Relaxed surfaces of CrAlGa4Ru6 (Immm)

Miller indices refer to the conventional cell with roughly a = 4.2 Å, b = 12.7 Å, c = 6.0 Å. A slab's termination, or an adsorbate's site, needn't be the most stable one. Unless it was free, the lattice is the bulk crystal's, which may come from another functional.

A (010) slab (2 Al, 2 Cr, 8 Ga and 12 Ru atoms, net moment 1.4 μB), relaxed in r2SCAN:
24
Lattice="4.2361 0 0 0 5.9971 0 0 0 25.0472" pbc="T T F"
Ga 2.118 0 7.232
Ga 2.118 2.999 7.184
Ru 0 1.504 7.306
Ru 0 4.493 7.306
Ru 2.118 1.517 9.339
Ru 2.118 4.48 9.339
Cr 0 0 9.364
Al 0 2.999 9.381
Ga 2.118 0 11.375
Ga 2.118 2.999 11.436
Ru 0 1.509 11.505
Ru 0 4.489 11.505
Ru 2.118 1.49 13.543
Ru 2.118 4.507 13.543
Ga 0 0 13.611
Ga 0 2.999 13.672
Al 2.118 0 15.666
Ru 0 1.482 15.708
Cr 2.118 2.999 15.683
Ru 0 4.515 15.708
Ru 2.118 1.495 17.741
Ru 2.118 4.502 17.741
Ga 0 2.999 17.815
Ga 0 0 17.863

A (132) slab (5 Al, 5 Cr, 20 Ga and 30 Ru atoms, net moment 1.2 μB), relaxed in r2SCAN:
60
Lattice="7.3322 0 0 0.0051 10.38 0 0 0 22.9812" pbc="T T F"
Ga 5.06 1.712 7.115
Ga 4.977 6.879 7.122
Ga 2.348 8.821 7.111
Ga 2.428 3.623 7.165
Ru 0.08 2.599 7.261
Ru 4.901 4.301 7.278
Al 0.024 5.156 7.303
Ru 0.018 7.764 7.314
Ru 4.867 9.476 7.343
Cr 0.023 10.375 7.311
Ru 2.569 1.017 7.395
Ru 2.495 6.215 7.398
Ru 6.078 0.842 9.342
Ru 3.636 2.544 9.303
Cr 6.111 3.443 9.341
Ru 3.647 7.748 9.275
Ga 1.12 1.768 9.391
Ru 1.248 4.346 9.409
Ga 3.735 5.145 9.404
Ru 6.092 6.054 9.366
Ga 1.165 6.943 9.432
Al 6.127 8.622 9.393
Ru 1.241 9.543 9.358
Ga 3.687 10.335 9.434
Ga 7.31 0.019 11.474
Ru 2.437 0.86 11.464
Al 4.882 1.726 11.491
Ru 7.327 2.593 11.517
Ga 2.454 3.434 11.508
Ru 4.861 4.303 11.5
Ga 7.243 5.202 11.466
Ru 2.43 6.023 11.475
Cr 4.885 6.916 11.491
Ru 0.008 7.809 11.506
Ga 2.527 8.631 11.515
Ru 4.908 9.53 11.481
Ga 6.083 3.497 13.547
Ga 1.273 6.89 13.549
Cr 3.653 0.009 13.64
Ga 1.313 1.684 13.59
Ru 3.686 2.61 13.639
Ru 1.196 4.29 13.623
Al 3.643 5.211 13.588
Ru 3.678 7.779 13.615
Ga 6.034 8.688 13.577
Ru 1.19 9.487 13.572
Ru 6.128 0.909 13.678
Ru 6.123 6.085 13.706
Ru 7.196 2.435 15.586
Ru 4.902 4.356 15.638
Ru 7.275 7.617 15.584
Ru 2.353 0.854 15.72
Cr 2.415 3.458 15.67
Ru 2.42 6.068 15.668
Al 2.414 8.677 15.678
Ru 4.868 9.532 15.703
Ga 0.01 10.21 15.816
Ga 4.704 1.741 15.866
Ga 0.089 5.011 15.87
Ga 4.793 6.954 15.859
